Relaxed structures from a DFT study of Ta at the Σ3 (112)[1-10] symmetric tilt grain boundary in fcc Cu

They can include metastable forms and reference structures, such as a clean host or a free molecule. Learned potentials proposed many of the starting structures, and made any amorphous part.

A periodic cell (Cu231Ta), relaxed in r2SCAN with the first 20 atoms held:
232
Lattice="5.0567 6.1932 0 -5.0567 6.1932 0 0 0 42.5377" pbc="T T T"
Cu 0 0.061 0.922
Cu -1.264 4.151 0.874
Cu 1.264 4.15 0.874
Cu -2.528 6.254 0.922
Cu 0 6.254 0.922
Cu 2.528 6.254 0.922
Cu -1.264 10.344 0.874
Cu 1.264 10.344 0.874
Cu -2.529 3.63 40.982
Cu 0 3.63 40.982
Cu 2.529 3.63 40.982
Cu 0 9.823 40.982
Cu -3.793 5.758 41.424
Cu -1.264 5.758 41.424
Cu 1.264 5.758 41.424
Cu 3.793 5.758 41.424
Cu -1.264 1.926 42.401
Cu 1.264 1.926 42.401
Cu -1.264 8.119 42.401
Cu 1.264 8.119 42.401
Cu 0.001 2.33 2.024
Cu -2.527 8.523 2.022
Cu 0.001 8.523 2.024
Cu 2.53 8.523 2.023
Cu -3.791 6.583 2.958
Cu -1.263 6.583 2.958
Cu 1.265 6.583 2.957
Cu 3.794 6.583 2.957
Cu -2.526 4.498 3.229
Cu 0.003 4.498 3.232
Cu 2.531 4.498 3.23
Cu 0.003 10.692 3.232
Cu -1.262 2.54 4.207
Cu 1.267 2.54 4.206
Cu -1.263 8.733 4.206
Cu 1.267 8.733 4.207
Cu 0 0.493 5.029
Cu -2.527 6.687 5.03
Cu 0.002 6.686 5.029
Cu 2.53 6.686 5.028
Cu -1.265 4.622 5.547
Cu 1.265 4.622 5.548
Cu -1.264 10.816 5.548
Cu 1.265 10.816 5.548
Cu 0 2.59 6.39
Cu -2.528 8.783 6.394
Cu 0 8.783 6.391
Cu 2.529 8.783 6.393
Cu -3.795 6.714 7.153
Cu -1.265 6.713 7.153
Cu 1.264 6.713 7.154
Cu 3.791 6.714 7.154
Cu -2.531 4.653 7.795
Cu -0.003 4.654 7.792
Cu 2.526 4.654 7.794
Cu -0.002 10.847 7.792
Cu -1.265 2.601 8.575
Cu 1.26 2.602 8.577
Cu -1.267 8.795 8.577
Cu 1.259 8.795 8.575
Cu -0.004 0.535 9.315
Cu -2.533 6.728 9.311
Cu -0.004 6.729 9.315
Cu 2.524 6.729 9.316
Cu -3.799 4.669 10.006
Cu -1.269 4.669 10.005
Cu 1.258 4.67 10.003
Cu 3.787 4.67 10.003
Cu -0.006 2.612 10.764
Cu -2.534 8.803 10.761
Cu -0.006 8.805 10.764
Cu 2.523 8.804 10.755
Cu -3.799 6.742 11.49
Cu -1.271 6.742 11.489
Cu 1.257 6.742 11.493
Cu 3.786 6.742 11.493
Cu -2.536 4.681 12.197
Cu -0.006 4.681 12.201
Cu 2.521 4.679 12.196
Cu -0.01 10.874 12.201
Cu -1.278 2.621 12.948
Cu 1.262 8.814 12.948
Cu 1.256 2.621 12.954
Cu -1.272 8.815 12.953
Cu -0.011 0.561 13.674
Cu 2.519 6.747 13.677
Cu -2.538 6.753 13.669
Cu -0.008 6.754 13.674
Cu -3.802 4.692 14.38
Cu -1.275 4.692 14.38
Cu 1.256 4.691 14.392
Cu 3.78 4.691 14.393
Cu -0.019 2.635 15.143
Cu -2.539 8.823 15.147
Cu -0.002 8.828 15.143
Cu 2.518 8.813 15.149
Cu -3.803 6.769 15.85
Cu -1.277 6.768 15.849
Cu 1.248 6.769 15.863
Cu 3.785 6.769 15.863
Cu -2.541 4.685 16.546
Cu -0.022 4.707 16.562
Cu 2.516 4.711 16.573
Cu -0.002 10.9 16.562
Cu -1.282 2.635 17.376
Cu 1.248 2.651 17.351
Cu -1.273 8.844 17.35
Cu 1.257 8.828 17.375
Cu -0.003 0.609 18.031
Cu -2.542 6.745 18.021
Cu -0.023 6.802 18.03
Cu 2.515 6.781 18.036
Cu -3.792 4.672 18.728
Cu -1.292 4.673 18.728
Cu 1.22 4.715 18.732
Cu 3.809 4.716 18.731
Cu -0.061 2.669 19.714
Ta -2.54 8.81 19.727
Cu 2.517 8.85 19.698
Cu 0.037 8.862 19.709
Cu -3.858 6.647 20.174
Cu -1.222 6.648 20.174
Cu 1.264 6.734 20.177
Cu 3.766 6.733 20.177
Cu -1.292 4.351 21.156
Cu 1.217 4.41 21.151
Cu 1.264 10.542 21.157
Cu -1.242 10.602 21.152
Cu 1.237 2.153 22.13
Cu -1.268 8.344 22.133
Cu -0.01 0.054 22.247
Cu -1.289 2.135 22.163
Cu -2.543 6.241 22.215
Cu -0.019 6.245 22.247
Cu 2.514 6.232 22.228
Cu 1.257 8.327 22.166
Cu -2.544 3.962 23.322
Cu -0.025 3.959 23.316
Cu 2.513 3.955 23.298
Cu -0.007 10.153 23.317
Cu -3.805 5.894 24.265
Cu -1.283 5.894 24.265
Cu 1.247 5.889 24.261
Cu 3.778 5.89 24.261
Cu -0.017 1.789 24.521
Cu -2.545 7.979 24.511
Cu -0.016 7.982 24.523
Cu 2.512 7.979 24.525
Cu -1.279 3.741 25.506
Cu 1.251 3.741 25.495
Cu -1.284 9.935 25.495
Cu 1.247 9.934 25.506
Cu -2.544 5.785 26.333
Cu -0.014 5.787 26.332
Cu 2.513 5.794 26.326
Cu -0.016 11.98 26.332
Cu -1.278 1.66 26.846
Cu 1.25 1.66 26.841
Cu -1.279 7.853 26.841
Cu 1.25 7.853 26.846
Cu -2.543 3.689 27.691
Cu -0.012 3.692 27.686
Cu 2.514 3.694 27.684
Cu -0.016 9.885 27.686
Cu -3.805 5.764 28.453
Cu -1.278 5.764 28.453
Cu 1.253 5.763 28.45
Cu 3.778 5.763 28.45
Cu -0.011 1.631 29.089
Cu -2.54 7.827 29.09
Cu -0.011 7.825 29.09
Cu 2.517 7.823 29.094
Cu -1.274 3.686 29.873
Cu 1.253 3.686 29.873
Cu -1.276 9.879 29.873
Cu 1.252 9.879 29.873
Cu -2.539 5.754 30.614
Cu -0.009 5.754 30.61
Cu 2.518 5.753 30.613
Cu -0.011 11.947 30.61
Cu -1.273 1.622 31.303
Cu 1.255 1.622 31.301
Cu -1.272 7.815 31.301
Cu 1.255 7.816 31.303
Cu -2.537 3.682 32.059
Cu -0.008 3.683 32.06
Cu 2.52 3.681 32.059
Cu -0.009 9.877 32.059
Cu -3.802 5.746 32.788
Cu -1.27 5.746 32.788
Cu 1.257 5.747 32.789
Cu 3.785 5.746 32.788
Cu -0.006 1.617 33.496
Cu -2.535 7.809 33.495
Cu -0.006 7.811 33.496
Cu 2.522 7.81 33.496
Cu -1.27 3.678 34.252
Cu 1.258 3.678 34.252
Cu -1.271 9.872 34.252
Cu 1.258 9.871 34.252
Cu -2.533 5.74 34.967
Cu -0.005 5.741 34.97
Cu 2.523 5.741 34.969
Cu -0.005 11.934 34.97
Cu -1.268 1.613 35.681
Cu 1.26 1.613 35.68
Cu -1.268 7.807 35.68
Cu 1.26 7.807 35.681
Cu -2.532 3.675 36.456
Cu -0.004 3.675 36.455
Cu 2.525 3.675 36.456
Cu -0.004 9.868 36.455
Cu -3.795 5.733 37.145
Cu -1.268 5.733 37.145
Cu 1.262 5.733 37.146
Cu 3.79 5.733 37.147
Cu -0.001 1.611 37.853
Cu -2.53 7.804 37.854
Cu -0.002 7.803 37.853
Cu 2.527 7.803 37.854
Cu -1.265 3.67 38.681
Cu 1.263 3.67 38.681
Cu -1.265 9.863 38.681
Cu 1.263 9.863 38.681
Cu -2.529 5.721 39.307
Cu -0.001 5.722 39.306
Cu 2.528 5.721 39.308
Cu 0 11.915 39.306
Cu -1.264 1.607 40.013
Cu 1.265 1.607 40.013
Cu -1.264 7.8 40.013
Cu 1.265 7.8 40.013

A periodic cell (Cu231Ta), relaxed in r2SCAN with the first 20 atoms held:
232
Lattice="5.0567 6.1932 0 -5.0567 6.1932 0 0 0 42.5377" pbc="T T T"
Cu 0 0.061 0.922
Cu -1.264 4.151 0.874
Cu 1.264 4.15 0.874
Cu -2.528 6.254 0.922
Cu 0 6.254 0.922
Cu 2.528 6.254 0.922
Cu -1.264 10.344 0.874
Cu 1.264 10.344 0.874
Cu -2.529 3.63 40.982
Cu 0 3.63 40.982
Cu 2.529 3.63 40.982
Cu 0 9.823 40.982
Cu -3.793 5.758 41.424
Cu -1.264 5.758 41.424
Cu 1.264 5.758 41.424
Cu 3.793 5.758 41.424
Cu -1.264 1.926 42.401
Cu 1.264 1.926 42.401
Cu -1.264 8.119 42.401
Cu 1.264 8.119 42.401
Cu 0.001 2.32 2.023
Cu -2.527 8.514 2.022
Cu 0.001 8.514 2.022
Cu 2.53 8.514 2.022
Cu 3.794 6.56 2.95
Cu -3.791 6.56 2.95
Cu -1.263 6.56 2.951
Cu 1.265 6.56 2.951
Cu -2.526 4.474 3.244
Cu 0.003 4.474 3.244
Cu 2.531 4.474 3.245
Cu 0.003 10.668 3.245
Cu -1.262 2.5 4.206
Cu 1.266 2.499 4.206
Cu -1.262 8.693 4.206
Cu 1.266 8.693 4.206
Cu 0.001 0.438 5.02
Cu -2.527 6.631 5.021
Cu 0.001 6.631 5.022
Cu 2.529 6.631 5.021
Cu -1.264 4.566 5.557
Cu 1.264 4.566 5.558
Cu -1.264 10.759 5.558
Cu 1.265 10.759 5.558
Cu -0.001 2.523 6.39
Cu -2.528 8.716 6.389
Cu 0 8.716 6.39
Cu 2.529 8.716 6.39
Cu -3.795 6.639 7.147
Cu -1.266 6.641 7.148
Cu 1.263 6.639 7.147
Cu 3.791 6.64 7.147
Cu -2.53 4.576 7.797
Cu -0.005 4.576 7.797
Cu 2.525 4.576 7.796
Cu -0.003 10.769 7.796
Cu -1.267 2.516 8.573
Cu 1.261 2.516 8.571
Cu -1.267 8.711 8.573
Cu 1.261 8.709 8.572
Cu -0.004 0.445 9.309
Cu -2.534 6.638 9.307
Cu -0.004 6.638 9.308
Cu 2.524 6.638 9.309
Cu -1.27 4.573 10.006
Cu 1.258 4.573 10.001
Cu -1.27 10.768 10.003
Cu 1.259 10.766 10.001
Cu -0.005 2.509 10.756
Cu -2.534 8.702 10.757
Cu -0.006 8.703 10.757
Cu 2.522 8.702 10.756
Cu -3.799 6.634 11.483
Cu -1.271 6.633 11.482
Cu 1.257 6.633 11.484
Cu 3.786 6.635 11.485
Cu -2.537 4.567 12.197
Cu -0.007 4.567 12.197
Cu 2.52 4.568 12.194
Cu -0.008 10.762 12.194
Cu -1.273 2.503 12.944
Cu 1.255 2.502 12.945
Cu -1.272 8.695 12.945
Cu 1.256 8.695 12.945
Cu -0.009 0.437 13.663
Cu -2.537 6.628 13.661
Cu -0.01 6.629 13.661
Cu 2.519 6.63 13.663
Cu -1.275 4.562 14.382
Cu 1.254 4.561 14.382
Cu -1.274 10.752 14.378
Cu 1.254 10.754 14.382
Cu -0.013 2.496 15.142
Cu -2.541 8.689 15.139
Cu -0.008 8.689 15.14
Cu 2.519 8.69 15.142
Cu -3.805 6.629 15.837
Cu -1.276 6.627 15.836
Cu 1.253 6.629 15.837
Cu 3.781 6.615 15.84
Cu -2.544 4.554 16.561
Cu -0.01 4.554 16.561
Cu 2.509 4.554 16.56
Cu -0.005 10.747 16.561
Cu -1.278 2.47 17.335
Cu -1.278 8.682 17.335
Cu 1.255 2.495 17.358
Cu 1.246 8.688 17.359
Cu -0.006 0.433 18.009
Cu -2.543 6.616 17.997
Cu -0.014 6.616 17.997
Cu 2.506 6.627 18.009
Cu -1.279 4.501 18.706
Cu -1.278 10.755 18.692
Cu 1.254 4.554 18.769
Cu 1.246 10.747 18.77
Cu -0.007 2.511 19.596
Cu -2.509 8.681 19.613
Cu -0.048 8.679 19.615
Cu 2.507 8.703 19.597
Cu -1.28 6.489 20.093
Cu -3.801 6.634 20.145
Cu 1.243 6.632 20.145
Cu 3.778 6.635 20.12
Cu -1.278 10.407 21.045
Cu -1.279 4.042 21.116
Cu 1.283 3.977 21.162
Cu 1.216 10.168 21.164
Cu -2.577 5.904 22.077
Cu 0.017 5.905 22.077
Cu 2.517 5.988 22.093
Cu -0.02 12.183 22.094
Ta -1.283 8.13 22.168
Cu -1.281 1.898 22.334
Cu 1.207 1.854 22.457
Cu 1.288 8.046 22.457
Cu -2.529 3.838 23.361
Cu -0.03 3.839 23.36
Cu 2.499 3.892 23.356
Cu -0.002 10.085 23.356
Cu -1.28 5.932 24.147
Cu -3.799 5.94 24.176
Cu 1.238 5.939 24.176
Cu 3.776 5.934 24.169
Cu -0.028 1.792 24.733
Cu -2.537 8.007 24.695
Cu -0.023 8.006 24.696
Cu 2.525 7.985 24.733
Cu 1.243 3.836 25.54
Cu -1.279 10.037 25.538
Cu 1.256 10.03 25.541
Cu -1.279 3.835 25.551
Cu -2.538 5.903 26.293
Cu -0.018 5.902 26.293
Cu 2.508 5.898 26.294
Cu -0.009 12.091 26.294
Cu 1.251 1.765 26.949
Cu -1.277 7.956 26.937
Cu 1.251 7.958 26.95
Cu -1.277 1.757 26.96
Cu -2.542 3.814 27.721
Cu -0.011 3.813 27.721
Cu 2.519 3.81 27.717
Cu -0.016 10.003 27.717
Cu -3.804 5.874 28.453
Cu -1.276 5.873 28.454
Cu 1.252 5.874 28.454
Cu 3.781 5.871 28.452
Cu -2.537 7.929 29.148
Cu -0.012 7.929 29.148
Cu -0.011 1.736 29.154
Cu 2.519 7.93 29.154
Cu -1.274 3.789 29.897
Cu 1.256 3.79 29.898
Cu -1.274 9.982 29.903
Cu 1.253 9.983 29.898
Cu -2.536 5.847 30.627
Cu -0.01 5.847 30.628
Cu 2.52 5.848 30.625
Cu -0.01 12.04 30.625
Cu -1.272 1.71 31.343
Cu 1.257 1.711 31.337
Cu -1.272 7.903 31.34
Cu 1.255 7.904 31.337
Cu -2.536 3.765 32.08
Cu -0.008 3.765 32.08
Cu 2.52 3.766 32.083
Cu -0.007 9.959 32.083
Cu -3.8 5.821 32.803
Cu -1.271 5.821 32.809
Cu 1.257 5.822 32.804
Cu 3.786 5.821 32.804
Cu -0.005 1.686 33.52
Cu -2.535 7.88 33.52
Cu -0.006 7.88 33.52
Cu 2.521 7.879 33.52
Cu -1.27 3.741 34.269
Cu 1.258 3.742 34.27
Cu -1.269 9.934 34.27
Cu 1.26 9.936 34.27
Cu -2.534 5.797 34.983
Cu -0.003 5.797 34.983
Cu 2.525 5.797 34.982
Cu -0.005 11.991 34.983
Cu -1.268 1.664 35.695
Cu 1.26 1.664 35.696
Cu -1.268 7.857 35.695
Cu 1.26 7.858 35.696
Cu -2.531 3.718 36.47
Cu -0.004 3.718 36.47
Cu 2.525 3.718 36.469
Cu -0.003 9.911 36.469
Cu -3.795 5.77 37.156
Cu -1.266 5.77 37.153
Cu 1.263 5.771 37.155
Cu 3.79 5.77 37.155
Cu -0.002 1.641 37.862
Cu -2.529 7.834 37.862
Cu -0.002 7.835 37.862
Cu 2.527 7.835 37.862
Cu -1.265 3.692 38.691
Cu 1.263 3.692 38.69
Cu -1.265 9.885 38.69
Cu 1.263 9.885 38.69
Cu -2.528 5.739 39.309
Cu -0.001 5.739 39.309
Cu 2.528 5.739 39.311
Cu 0 11.932 39.31
Cu -1.264 1.616 40.016
Cu 1.265 1.616 40.016
Cu -1.264 7.809 40.016
Cu 1.265 7.809 40.015

A periodic cell (Cu231Ta), relaxed in r2SCAN with the first 20 atoms held:
232
Lattice="5.0567 6.1932 0 -5.0567 6.1932 0 0 0 42.5377" pbc="T T T"
Cu 0 0.061 0.922
Cu -1.264 4.151 0.874
Cu 1.264 4.15 0.874
Cu -2.528 6.254 0.922
Cu 0 6.254 0.922
Cu 2.528 6.254 0.922
Cu -1.264 10.344 0.874
Cu 1.264 10.344 0.874
Cu -2.529 3.63 40.982
Cu 0 3.63 40.982
Cu 2.529 3.63 40.982
Cu 0 9.823 40.982
Cu -3.793 5.758 41.424
Cu -1.264 5.758 41.424
Cu 1.264 5.758 41.424
Cu 3.793 5.758 41.424
Cu -1.264 1.926 42.401
Cu 1.264 1.926 42.401
Cu -1.264 8.119 42.401
Cu 1.264 8.119 42.401
Cu 0.001 2.328 2.023
Cu -2.527 8.521 2.023
Cu 0.002 8.521 2.023
Cu 2.53 8.521 2.023
Cu -3.79 6.578 2.956
Cu -1.263 6.578 2.956
Cu 1.265 6.577 2.955
Cu 3.795 6.577 2.955
Cu -2.525 4.492 3.236
Cu 0.003 4.492 3.236
Cu 2.532 4.493 3.237
Cu 0.003 10.686 3.236
Cu -1.261 2.529 4.207
Cu 1.267 2.53 4.207
Cu -1.261 8.723 4.207
Cu 1.267 8.723 4.207
Cu 0.002 0.478 5.027
Cu -2.526 6.671 5.027
Cu 0.002 6.672 5.027
Cu 2.53 6.671 5.026
Cu -1.263 4.607 5.552
Cu 1.265 4.607 5.553
Cu -1.263 10.8 5.553
Cu 1.265 10.8 5.552
Cu 0.001 2.571 6.392
Cu -2.527 8.764 6.392
Cu 0.001 8.765 6.392
Cu 2.53 8.764 6.392
Cu -3.793 6.693 7.153
Cu -1.264 6.693 7.153
Cu 1.264 6.693 7.152
Cu 3.792 6.693 7.152
Cu -2.53 4.632 7.795
Cu -0.002 4.632 7.797
Cu 2.527 4.632 7.795
Cu -0.001 10.825 7.797
Cu -1.266 2.578 8.576
Cu 1.263 2.578 8.576
Cu -1.266 8.771 8.576
Cu 1.263 8.771 8.576
Cu -0.003 0.51 9.313
Cu -2.531 6.704 9.315
Cu -0.002 6.702 9.313
Cu 2.526 6.703 9.313
Cu -1.269 4.642 10.005
Cu 1.26 4.642 10.005
Cu 3.789 4.642 10.005
Cu 1.261 10.835 10.006
Cu -0.004 2.582 10.762
Cu -2.532 8.776 10.762
Cu -0.004 8.774 10.762
Cu 2.525 8.775 10.763
Cu -3.798 6.712 11.49
Cu -1.268 6.712 11.49
Cu 1.26 6.711 11.491
Cu 3.788 6.711 11.491
Cu -2.534 4.648 12.2
Cu -0.006 4.647 12.196
Cu 2.523 4.648 12.199
Cu -0.006 10.84 12.195
Cu -1.27 2.586 12.954
Cu 1.258 2.586 12.954
Cu -1.27 8.779 12.955
Cu 1.258 8.779 12.954
Cu -0.007 0.523 13.671
Cu -2.535 6.716 13.669
Cu -0.007 6.716 13.671
Cu 2.521 6.717 13.673
Cu -1.271 4.651 14.383
Cu 1.254 4.652 14.381
Cu 3.787 4.652 14.382
Cu 1.256 10.844 14.383
Cu -0.009 2.588 15.157
Cu -2.537 8.783 15.156
Cu -0.007 8.781 15.157
Cu 2.52 8.784 15.157
Cu -3.801 6.724 15.846
Cu -1.274 6.724 15.846
Cu 1.255 6.725 15.851
Cu 3.784 6.726 15.851
Cu -2.538 4.655 16.558
Cu -0.013 4.652 16.557
Cu 2.519 4.655 16.551
Cu -0.007 10.846 16.557
Cu -1.277 2.594 17.384
Cu 1.252 2.595 17.376
Cu -1.273 8.788 17.377
Cu 1.256 8.787 17.384
Cu -0.007 0.54 18.009
Cu -2.539 6.739 18.008
Cu -0.015 6.734 18.009
Cu 2.518 6.738 18.015
Cu -1.278 4.653 18.724
Cu 1.252 4.659 18.707
Cu 3.782 4.659 18.708
Cu 1.256 10.845 18.724
Cu -0.009 2.627 19.675
Cu -2.54 8.835 19.669
Cu -0.015 8.821 19.676
Cu 2.517 8.828 19.696
Cu -3.796 6.679 20.129
Cu -1.285 6.681 20.13
Cu 1.244 6.703 20.129
Cu 3.789 6.702 20.129
Cu -1.272 4.331 21.12
Cu 1.242 4.365 21.087
Cu 1.248 10.524 21.12
Cu -1.265 10.557 21.088
Cu 1.26 2.12 22.025
Cu -1.283 8.311 22.03
Cu -1.272 2.108 22.101
Cu 1.247 8.3 22.101
Cu -2.541 6.185 22.201
Cu -0.017 6.199 22.185
Cu 2.516 6.227 22.159
Cu 5.049 6.2 22.186
Cu 2.517 3.979 23.22
Cu -2.541 3.888 23.281
Cu 0.021 3.86 23.279
Cu -0.046 10.052 23.28
Cu -3.851 5.765 24.211
Cu -1.232 5.767 24.21
Cu 1.265 5.856 24.21
Cu 3.765 5.856 24.21
Ta -2.545 7.934 24.455
Cu 2.514 7.947 24.51
Cu -0.062 1.732 24.556
Cu 0.033 7.925 24.556
Cu -1.286 3.713 25.507
Cu 1.231 3.769 25.5
Cu 1.261 9.906 25.508
Cu -1.258 9.962 25.501
Cu -2.542 5.804 26.292
Cu -0.019 5.83 26.308
Cu 2.515 5.82 26.3
Cu -0.008 12.024 26.308
Cu -1.287 1.679 26.883
Cu 1.248 1.698 26.876
Cu -1.274 7.89 26.876
Cu 1.261 7.872 26.882
Cu -2.541 3.723 27.702
Cu -0.019 3.732 27.691
Cu 2.516 3.739 27.685
Cu -0.006 9.926 27.691
Cu -3.802 5.801 28.443
Cu -1.278 5.801 28.443
Cu 1.248 5.798 28.44
Cu 3.785 5.798 28.439
Cu -0.015 1.668 29.114
Cu -2.539 7.859 29.103
Cu -0.006 7.862 29.114
Cu 2.518 7.851 29.116
Cu -1.274 3.722 29.878
Cu 1.257 3.719 29.872
Cu -1.277 9.912 29.872
Cu 1.254 9.916 29.878
Cu -2.537 5.786 30.611
Cu -0.009 5.786 30.611
Cu 2.519 5.781 30.608
Cu -0.009 11.979 30.61
Cu -1.275 1.652 31.316
Cu 1.257 1.652 31.309
Cu -1.273 7.846 31.309
Cu 1.259 7.846 31.316
Cu -2.536 3.711 32.061
Cu -0.006 3.711 32.061
Cu 2.521 3.71 32.066
Cu -0.009 9.905 32.061
Cu -3.798 5.772 32.79
Cu -1.272 5.771 32.791
Cu 1.258 5.772 32.788
Cu 3.785 5.772 32.788
Cu -0.005 1.641 33.498
Cu -2.534 7.833 33.501
Cu -0.007 7.834 33.498
Cu 2.523 7.833 33.506
Cu -1.27 3.699 34.254
Cu 1.258 3.7 34.256
Cu -1.269 9.893 34.256
Cu 1.259 9.892 34.253
Cu -2.533 5.759 34.974
Cu -0.004 5.76 34.969
Cu 2.524 5.76 34.969
Cu -0.005 11.953 34.969
Cu -1.266 1.63 35.683
Cu 1.26 1.631 35.682
Cu -1.268 7.824 35.683
Cu 1.259 7.823 35.684
Cu -2.531 3.689 36.457
Cu -0.004 3.69 36.459
Cu 2.525 3.689 36.458
Cu -0.002 9.883 36.459
Cu -3.796 5.745 37.147
Cu -1.265 5.745 37.147
Cu 1.263 5.745 37.146
Cu 3.79 5.745 37.146
Cu -0.001 1.621 37.856
Cu -2.53 7.814 37.854
Cu -0.002 7.814 37.856
Cu 2.527 7.814 37.854
Cu -1.266 3.677 38.683
Cu 1.263 3.677 38.683
Cu -1.265 9.87 38.682
Cu 1.264 9.87 38.683
Cu -2.529 5.727 39.306
Cu 0 5.727 39.307
Cu 2.528 5.727 39.307
Cu -0.001 11.92 39.307
Cu -1.264 1.61 40.013
Cu 1.266 1.61 40.014
Cu -1.264 7.803 40.014
Cu 1.265 7.803 40.013
